Relaxed surfaces of CdHfS3 (R-3)

Miller indices refer to the conventional cell with roughly a = 6.5 Å, c = 18.3 Å. A slab's termination, or an adsorbate's site, needn't be the most stable one. Unless it was free, the lattice is the bulk crystal's, which may come from another functional.

A (0001) slab (6 Cd, 6 Hf and 18 S atoms), relaxed in r2SCAN:
30
Lattice="6.5297 0 0 -3.2649 5.6549 0 0 0 31.8723" pbc="T T F"
S 2.45 0.044 8.432
S 5.266 2.1 8.432
S 2.078 3.511 8.432
Cd 0 0 8.755
Hf 0 3.77 9.811
Hf 3.265 1.885 10
S 1.131 2.06 11.393
S -2.046 3.645 11.393
S 0.915 5.605 11.393
Cd 0 0 12.53
Cd 0 3.77 13.391
S 2.024 0.129 14.489
S 5.406 1.688 14.489
S 2.365 3.838 14.489
Hf 3.265 1.885 15.796
Hf 0 0 16.077
S 4.389 0.197 17.383
S 1.241 1.756 17.383
S 4.165 3.702 17.383
Cd 0 3.77 18.481
Cd 3.265 1.885 19.343
S -0.915 1.935 20.479
S 2.046 3.895 20.479
S -1.131 5.48 20.479
Hf 0 0 21.873
Hf 0 3.77 22.061
Cd 3.265 1.885 23.117
S 0.814 1.841 23.44
S -2.078 4.029 23.44
S 1.263 5.44 23.44
